Relaxed structures: amorphous W59Cu29Al12

A learned potential made each cell by melting and quenching, and DFT then relaxed it at 0 K.

A cell of the glass, with its volume free (Al12Cu28W58), relaxed in r2SCAN:
98
Lattice="11.3154 0 0 0 11.3154 0 0 0 11.3154" pbc="T T T"
Cu 0.843 1.705 0.159
W 3.428 11.096 0.301
Cu 5.404 1.462 0.485
Al 3.116 2.475 0.545
W 7.713 2.738 0.546
W 9.786 4.327 0.559
W 4.842 8.981 0.605
W 0.799 6.328 0.676
W 9.461 7.203 0.925
Al 7.07 10.999 0.899
W 9.66 9.835 1.132
Cu 5.388 6.346 1.181
Al 0.759 10.807 1.219
W 3.062 4.874 1.376
W 9.692 1.136 1.452
W 0.622 3.65 1.93
W 3.109 7.474 1.983
W 7.14 8.26 2.011
Cu 1.878 1.177 2.286
W 5.176 3.617 2.33
W 7.537 5.404 2.432
W 0.414 8.199 2.495
W 2.906 10.062 2.674
Cu 5.694 10.576 2.746
Cu 4.214 1.199 2.777
W 10.411 5.7 2.837
W 6.953 1.73 2.856
W 9.135 3.302 3.13
Al 8.254 10.657 3.269
Al 1.679 5.804 3.394
Cu 0.015 1.783 3.57
Cu 4.903 8.459 3.557
W 11.105 10.477 3.61
W 2.582 3.245 3.684
W 4.528 5.761 3.704
W 9.18 8.042 3.694
W 2.135 8.295 4.412
Cu 6.855 3.932 4.515
W 6.778 6.872 4.686
W 1.945 0.205 4.757
W 0.092 4.113 4.842
Cu 8.965 5.479 4.822
W 4.537 11.042 4.998
W 4.713 2.45 5.121
W 7.409 1.128 5.233
W 0.026 6.747 5.231
W 6.672 9.504 5.288
Cu 9.051 10.402 5.591
Al 10.523 1.05 5.65
W 2.765 5.055 5.702
Cu 4.163 7.587 5.81
Cu 9.009 3.181 5.856
W 0.041 9.303 5.968
Cu 5.317 5.12 6.129
W 1.686 2.437 6.181
W 8.814 7.849 6.3
Al 2.565 9.697 6.715
Cu 7.699 5.388 6.804
Al 6.754 3.133 6.912
Cu 1.934 7.354 7.009
Al 10.054 5.238 7.113
Cu 4.861 9.677 7.193
W 3.39 0.805 7.283
W 6.151 7.362 7.267
W 5.998 0.642 7.409
Cu 0.671 0.177 7.489
Cu 10.733 2.784 7.526
W 4.018 3.363 7.618
W 8.643 1.033 7.683
W 1.306 4.66 7.804
Cu 10.914 7.342 7.863
W 7.298 9.539 8.023
Al 3.742 6.156 8.108
W 9.876 9.8 8.142
Cu 1.083 9.165 8.606
W 6.075 4.941 8.746
Cu 8.455 7.062 8.824
W 1.606 2.233 8.927
W 8.483 4.027 9.003
W 3.671 8.789 9.261
Cu 1.485 6.765 9.425
Cu 2.36 11.085 9.393
W 6.807 2.12 9.489
Cu 4.164 1.719 9.681
Cu 10.425 5.824 9.789
W 5.473 10.644 9.759
Cu 3.196 4.321 9.873
W 5.84 7.408 9.878
W 10.133 2.302 10.022
W 11.142 11.017 10.113
W 8.633 0.166 10.172
Cu 10.669 8.317 10.228
Al 0.867 4.147 10.533
W 7.813 8.915 10.677
Al 3.48 6.633 10.827
W 5.488 4.13 11.102
W 7.625 5.77 11.076
W 1.865 8.863 11.25

A cell of the glass, with its volume free (Al12Cu30W60), relaxed in r2SCAN:
102
Lattice="11.4892 0 0 0 11.4892 0 0 0 11.4892" pbc="T T T"
W 6.677 4.763 0.008
W 0.95 7.835 0.004
Cu 11.391 0.592 0.108
W 4.341 0.008 0.531
Cu 10.52 9.634 0.528
Cu 3.119 2.365 0.75
Cu 9.007 5.67 0.679
Cu 2.842 6.538 0.894
W 5.34 6.802 0.862
Cu 5.769 2.468 1.008
Cu 1.855 4.471 1.13
W 8.157 8.225 1.103
Al 8.76 11.292 1.114
W 3.743 9.141 1.227
Cu 0.727 2.302 1.552
Al 8.276 3.298 1.674
W 10.604 7.299 1.867
Cu 9.985 1.702 2.104
W 6.286 11.055 2.146
W 2.124 0.264 2.227
W 4.3 4.544 2.193
W 10.81 4.329 2.311
Cu 1.219 9.076 2.286
Cu 7.494 5.845 2.53
Cu 10.948 11.011 2.492
Al 4.345 1.739 2.759
W 6.153 8.49 2.759
Cu 3.752 7.271 3.035
W 1.163 6.233 3.055
W 8.951 9.312 3.295
Cu 8.242 0.738 3.537
W 2.102 3.411 3.486
W 6.521 3.091 3.631
W 4.149 10.473 3.56
Al 5.537 5.9 3.973
W 9.935 6.157 4.147
W 0.131 1.653 4.157
W 9.248 3.416 4.215
Cu 11.323 8.443 4.195
W 1.205 10.616 4.386
Cu 6.819 10.312 4.604
Al 2.222 8.261 4.706
W 2.847 1.137 4.832
Cu 7.663 5.271 4.935
W 7.343 7.672 4.931
W 5.585 1.066 5.015
W 2.997 5.767 5.029
W 10.185 10.981 5.135
W 4.306 3.46 5.178
W 0.234 4.384 5.197
W 4.861 8.251 5.317
Al 9.743 8.144 5.952
W 7.98 0.82 6.208
W 0.582 6.672 6.226
W 6.962 3.433 6.341
W 3.235 10.247 6.264
W 10.366 2.229 6.372
W 1.796 2.838 6.567
W 5.403 5.877 6.622
Cu 7.987 9.631 6.605
Al 9.457 4.816 6.747
W 0.93 0.359 6.817
W 0.459 9.288 6.841
Al 5.783 10.732 6.85
W 3.054 7.773 7.354
W 2.512 5.247 7.497
W 7.653 6.826 7.51
W 3.621 1.077 7.622
Al 9.864 11.283 7.788
Cu 4.521 3.655 7.854
W 6.234 1.592 8.008
Cu 10.293 6.716 8.133
W 5.689 8.46 8.077
W 0.083 4.267 8.425
Cu 9.398 8.876 8.386
W 8.977 2.506 8.492
Cu 7.474 10.888 8.672
W 6.778 4.304 8.819
W 2.212 10.143 8.755
W 0.076 1.635 8.943
Cu 0.947 7.416 8.891
Cu 2.587 3.119 9.079
W 4.995 6.258 9.317
W 4.661 10.867 9.367
Al 11.225 9.942 9.65
W 9.169 4.998 9.656
Al 4.73 2.026 10.134
Cu 2.179 5.626 10.053
W 7.453 7.028 10.146
Cu 9.412 0.43 10.185
Cu 2.404 0.961 10.2
W 3.33 8.145 10.163
Al 8.471 9.648 10.457
W 7.591 2.417 10.619
Cu 10.01 7.571 10.553
Cu 1.15 3.101 10.828
Cu 6.782 0.044 10.971
W 5.791 8.996 10.975
W 10.094 3.025 11.142
W 4.182 4.449 11.064
W 11.382 5.386 11.205
W 1.776 10.274 11.401

A cell of the glass, with its volume free (Al12Cu28W58), relaxed in r2SCAN:
98
Lattice="11.3481 0 0 0 11.3481 0 0 0 11.3481" pbc="T T T"
Cu 10.095 0.987 0.06
W 7.571 2.026 0.103
Cu 7.248 8.821 0.174
W 2.478 3.863 0.329
Cu 9.378 3.839 0.635
Cu 9.701 9.506 0.614
Al 4.462 8.436 0.845
W 8.829 6.508 0.861
W 4.832 5.262 1.038
W 0.399 5.401 0.956
W 3.503 0.637 1.268
W 7.991 11.101 1.363
W 0.596 10.646 1.462
Cu 11.231 2.276 1.704
W 1.829 7.906 1.836
W 6.572 7.01 1.986
W 6.996 4.067 2.086
W 6.088 1.368 2.163
Cu 2.734 5.619 2.398
W 10.591 7.94 2.402
W 4.029 3.072 2.515
W 5.748 9.796 2.466
Al 8.757 2.069 2.649
W 8.225 8.885 2.786
W 3.154 9.905 2.832
Cu 1.449 3.704 2.909
W 10.162 4.552 2.995
W 1.665 1.12 3.278
Cu 4.271 7.399 3.265
W 9.953 10.918 3.295
W 8.472 6.294 3.777
W 0.458 6.293 3.929
W 0.707 9.553 3.945
Cu 7.174 11.181 3.93
W 4.464 0.504 3.979
W 5.506 5.085 3.953
Cu 10.714 2.091 4.116
Cu 6.525 7.963 4.543
W 5.862 2.618 4.629
Cu 8.111 3.836 4.796
Cu 2.939 5.575 4.842
Al 2.602 8.106 4.906
W 3.209 2.834 5.001
Cu 4.673 9.459 4.992
Cu 8.546 1.226 5.078
W 0.674 4.095 5.296
W 10.193 8.279 5.298
W 2.485 11.108 5.482
Cu 8.29 9.89 5.61
W 9.845 5.583 5.91
Cu 7.053 5.946 5.854
W 10.878 11.277 5.946
Al 4.717 6.874 5.985
Cu 6.076 0.135 6.069
W 9.87 2.688 6.536
Cu 1.091 9.093 6.498
Al 1.232 1.913 6.644
Al 1.014 6.561 6.731
Cu 7.193 2.354 6.85
Al 6.192 9.059 6.842
W 5.304 4.194 6.924
W 4.02 1.593 7.184
W 2.628 4.321 7.244
Al 8.421 7.561 7.202
Al 8.47 0.331 7.448
W 3.628 9.755 7.482
W 8.078 4.625 7.777
W 10.256 9.651 7.784
W 11.294 4.107 7.984
Cu 6.115 6.609 7.996
W 1.596 11.055 8.222
Cu 3.655 6.814 8.272
Cu 10.555 6.88 8.326
Cu 6.067 11.006 8.426
W 10.867 1.185 8.674
W 1.595 8.335 8.921
Al 6.156 2.22 9.028
W 2.219 2.587 9.104
Cu 6.977 8.815 9.089
W 8.942 2.716 9.318
W 4.37 4.533 9.427
W 1.43 5.561 9.45
Cu 8.046 6.546 9.484
W 3.866 0.346 9.567
Cu 4.548 8.935 9.697
Al 9.228 8.448 9.932
W 8.346 11.105 9.996
Cu 9.996 5.338 10.104
Al 11.188 10.3 10.186
W 5.713 6.736 10.53
W 0.041 3.253 10.581
W 7.063 4.502 10.748
W 2.456 9.787 10.948
W 1.409 0.993 10.982
W 2.994 6.7 10.977
W 0.181 7.77 11.108
W 5.836 11.088 11.155
W 4.917 2.674 11.335

A cell of the glass, with its volume free (Al12Cu30W60), relaxed in r2SCAN:
102
Lattice="11.4731 0 0 0 11.4731 0 0 0 11.4731" pbc="T T T"
W 8.512 7.647 0.087
Cu 5.895 8.163 0.059
W 3.689 3.531 0.217
W 7.274 0.885 0.342
W 11.174 8.861 0.267
W 4.794 10.585 0.407
W 1.491 5.396 0.559
W 8.588 5.014 0.693
W 6.328 3.573 0.771
Cu 7.306 9.866 1.121
Cu 4.845 1.483 1.317
W 10.933 4.098 1.493
Cu 9.484 11.429 1.494
Al 2.461 0.794 1.582
Cu 6.048 6.114 1.553
W 1.68 7.76 1.6
W 11.45 1.563 1.861
W 10.507 6.693 1.991
Cu 4.473 8.121 2.053
W 0.578 10.471 2.224
Al 8.872 2.484 2.268
W 3.463 5.683 2.356
W 9.41 9.045 2.351
Cu 3.148 10.043 2.542
W 2.004 3.359 2.599
Cu 6.665 1.836 2.781
Cu 8.033 6.698 2.805
Cu 4.649 3.416 2.986
W 5.588 10.823 2.963
W 7.031 4.351 3.41
Al 6.964 8.706 3.373
Cu 3.883 1.051 3.47
Cu 9.469 4.854 3.547
Cu 8.014 11.43 3.587
W 0.796 5.575 3.755
W 0.034 8.525 3.847
W 11.065 3.016 4.043
Al 5.457 6.454 3.988
W 10.472 0.187 4.147
W 1.382 1.044 4.35
W 2.571 7.368 4.36
Cu 9.608 6.936 4.719
W 4.601 8.985 4.69
Cu 3.269 4.889 4.83
W 1.895 10.017 4.814
W 8.536 2.686 4.997
Al 9.172 9.361 5.135
W 6.146 1.497 5.195
Al 3.49 2.519 5.204
Cu 6.817 10.245 5.398
W 5.66 4.163 5.565
Cu 1.387 3.589 5.739
W 4.095 11.232 5.849
Cu 8.218 5.046 5.942
W 7.031 7.578 5.904
Cu 10.753 4.966 5.962
Cu 4.483 6.695 6.223
Cu 11.07 1.789 6.272
W 8.709 0.56 6.384
W 0.116 7.859 6.53
W 11.357 10.535 6.499
W 1.907 6.156 6.825
W 1.927 0.632 7.069
Cu 9.18 6.965 7.142
W 2.717 8.734 7.172
Cu 3.428 4.153 7.265
Cu 6.958 2.744 7.431
W 5.439 8.968 7.376
W 6.234 0.065 7.541
Al 4.574 2.018 7.468
Al 6.567 5.582 7.729
W 8.4 9.819 7.723
W 9.499 3.121 7.953
Al 0.803 3.047 8.084
Cu 11.247 5.766 8.306
Cu 4.029 6.435 8.552
W 10.65 0.737 8.68
W 3.829 10.982 8.78
W 7.348 7.899 9.041
W 10.266 8.318 9.035
W 0.928 9.829 8.978
W 8.137 0.943 9.137
Cu 2.991 2.486 9.152
W 5.051 4.072 9.446
Al 8.956 5.776 9.35
Al 2.235 4.811 9.477
Cu 1.57 0.705 9.596
W 1.524 7.397 9.712
W 7.707 3.468 9.912
W 3.917 8.628 9.923
W 6.478 10.185 9.91
W 5.615 1.503 9.955
W 10.78 4.02 10.134
W 6.511 5.9 10.454
W 9.099 10.174 10.547
Cu 10.754 6.426 10.883
Cu 3.377 0.978 10.953
W 9.68 1.978 11.169
W 1.215 2.667 11.241
Al 11.47 11.466 11.184
W 3.931 6.201 11.297
W 2.277 9.949 11.409

A cell of the glass, with its volume free (Al12Cu28W58), relaxed in r2SCAN:
98
Lattice="11.3413 0 0 0 11.3413 0 0 0 11.3413" pbc="T T T"
W 1.28 9.768 0.16
W 4.096 10.752 0.157
W 8.753 1.139 0.302
W 5.86 2.381 0.422
W 10.871 5.273 0.831
W 6.927 10.809 1.016
W 8.091 4.11 1.122
Cu 1.392 3.565 1.244
W 9.791 9.686 1.158
W 0.026 0.532 1.449
Al 2.379 5.794 1.503
Cu 0.315 7.635 1.524
Cu 9.128 6.95 1.584
Cu 4.893 4.745 1.676
W 2.769 8.492 1.695
W 5.257 9.046 1.825
Cu 6.488 6.473 2.047
Al 3.642 2.575 2.093
W 10.122 2.678 2.249
Cu 7.459 1.892 2.373
W 2.785 11.244 2.449
Cu 7.761 8.725 2.531
W 5.267 0.44 2.823
Cu 8.861 0.187 2.961
Cu 0.678 5.452 3.12
Cu 4.037 6.71 3.069
W 0.748 9.805 3.107
Cu 1.512 2.225 3.216
Cu 5.717 3.084 3.237
Al 9.63 5.075 3.308
Cu 10.567 7.513 3.581
Cu 7.263 4.833 3.706
Al 9.516 9.549 4.03
Cu 8.277 6.938 4.068
Al 5.978 7.653 4.214
W 3.844 9.337 4.169
W 11.097 0.664 4.365
W 8.804 2.639 4.432
Cu 4.917 4.986 4.398
W 1.852 7.609 4.394
Cu 11.288 3.623 4.62
W 6.833 10.133 4.588
W 2.37 4.831 4.912
W 6.673 1.284 5.023
Cu 4.131 2.445 5
Cu 2.118 11.157 5.067
Al 11.216 6.192 5.478
Al 1.7 2.201 5.685
Al 6.47 3.84 5.848
W 4.717 11.173 5.8
W 9.056 0.05 5.89
W 3.948 6.981 5.922
W 11.315 8.941 5.931
W 9.08 4.824 6.035
Cu 6.676 6.31 6.096
W 8.617 8.206 6.204
Al 10.467 2.285 6.483
Cu 2.7 9.419 6.64
W 3.858 4.435 6.841
W 5.541 8.818 6.837
Cu 8.023 2.432 7.052
W 0.447 11.304 7.118
Cu 3.177 1.364 7.334
W 1.057 4.352 7.263
W 1.729 6.879 7.273
Al 5.691 1.808 7.529
W 7.243 10.618 7.603
W 10.389 6.717 8.015
W 9.759 9.627 8.07
W 7.523 5.049 8.221
W 9.856 3.891 8.426
Cu 4.646 10.898 8.369
W 5.381 6.541 8.52
W 9.274 1.022 8.736
W 0.61 2.006 8.69
W 7.808 7.73 8.692
W 0.903 8.989 8.671
Cu 2.778 3.225 8.947
W 3.538 8.31 8.876
Cu 5.219 3.736 9.038
Cu 3.126 5.595 9.174
W 2.293 11.098 9.232
Al 4.268 1.57 9.807
Cu 6.541 0.618 9.878
W 7.779 2.992 9.942
W 0.737 4.733 9.965
W 5.76 9.278 9.97
W 10.94 11.128 10.141
W 8.328 10.099 10.227
W 9.112 5.586 10.379
W 10.314 8.035 10.521
W 1.574 7.179 10.636
W 6.311 5.279 10.791
W 10.606 2.755 10.934
Al 3.612 4.061 11.091
W 1.969 1.484 11.221
W 4.351 7.037 11.301
W 7.329 7.787 11.32

A cell of the glass, with its volume free (Al12Cu30W60), relaxed in r2SCAN:
102
Lattice="11.4795 0 0 0 11.4795 0 0 0 11.4795" pbc="T T T"
W 3.4 8.319 0.446
W 6.035 7.418 0.562
Al 8.432 0.412 0.681
Al 3.94 5.668 0.821
Al 10.781 5.523 0.864
Cu 8.48 7.32 0.875
Cu 5.277 3.466 1.16
W 9.961 9.607 1.221
Cu 10.749 0.692 1.282
W 5.335 10.302 1.338
Cu 7.298 5.195 1.419
Cu 4.188 1.163 1.494
Cu 2.859 3.208 1.506
Cu 1.693 5.43 1.622
W 0.266 3.132 1.755
W 0.676 7.883 1.794
Al 1.801 0.803 1.914
Cu 8.993 2.455 2.027
W 7.538 9.458 2.227
W 6.542 1.063 2.442
W 2.627 9.669 2.485
Cu 9.886 7.089 2.649
W 5.038 8.198 2.893
Cu 0.114 10.355 2.923
Cu 5.061 5.42 3.008
Cu 9.43 4.755 3.158
W 6.957 3.575 3.343
Cu 4.505 2.723 3.5
W 8.798 11.473 3.5
Al 11.232 1.249 3.573
Al 2.64 4.429 3.649
W 7.377 6.881 3.636
W 2.727 7.103 3.555
W 0.372 5.943 3.817
W 4.383 0.121 3.928
W 9.339 9.026 4.085
Cu 0.02 3.578 4.311
Al 9.123 2.722 4.512
W 2.168 2.052 4.611
Cu 0.73 8.544 4.561
W 6.45 9.836 4.576
Al 1.808 10.917 4.621
Al 3.803 9.186 4.992
W 6.562 1.587 5.144
Cu 9.608 6.585 5.115
Cu 10.862 10.919 5.214
Al 5.039 4.246 5.347
W 5.349 6.973 5.264
W 7.716 4.9 5.555
Cu 2.983 5.691 5.82
Cu 11.014 1.848 5.927
W 7.722 8.117 6.342
W 8.369 10.891 6.267
Cu 10.352 8.675 6.381
Cu 5.249 11.088 6.374
W 0.384 6.492 6.463
W 4.093 1.962 6.583
W 1.396 3.739 6.602
W 10.225 4.32 6.552
Cu 2.532 7.917 6.627
Cu 0.946 9.77 6.714
W 1.686 0.896 6.853
W 8.662 1.95 6.97
Cu 3.141 10.264 6.982
Cu 6.31 3.396 7.207
W 5.091 8.47 7.453
W 6.152 5.913 7.599
W 10.617 11.293 7.742
Cu 6.382 1.177 7.842
Cu 4.045 4.376 7.755
W 9.345 6.564 7.813
W 6.75 10.257 8.329
W 2.17 6.011 8.402
W 9.126 9.282 8.55
W 11.066 2.322 8.614
W 8.412 3.77 8.732
W 0.229 8.331 8.718
W 4.143 0.213 8.751
W 2.224 2.66 8.752
W 11.148 5.213 9.221
W 2.83 8.897 9.233
W 1.457 11.197 9.166
W 8.428 0.863 9.423
Al 5.192 2.694 9.364
W 7.209 7.529 9.375
W 4.357 6.785 9.721
W 5.202 9.405 10.181
Cu 3.586 4.364 10.283
W 10.383 10.892 10.375
W 6.145 5.01 10.481
W 8.702 5.462 10.555
W 10.312 7.786 10.676
W 6.023 0.466 10.789
W 1.482 6.739 10.821
Cu 3.333 1.92 10.893
W 1.169 3.906 10.949
Cu 0.83 1.327 11.044
W 7.767 9.579 11.004
W 10.058 3.052 11.059
W 7.381 2.78 11.245
Al 3.254 11.006 11.291
W 0.987 9.636 11.369
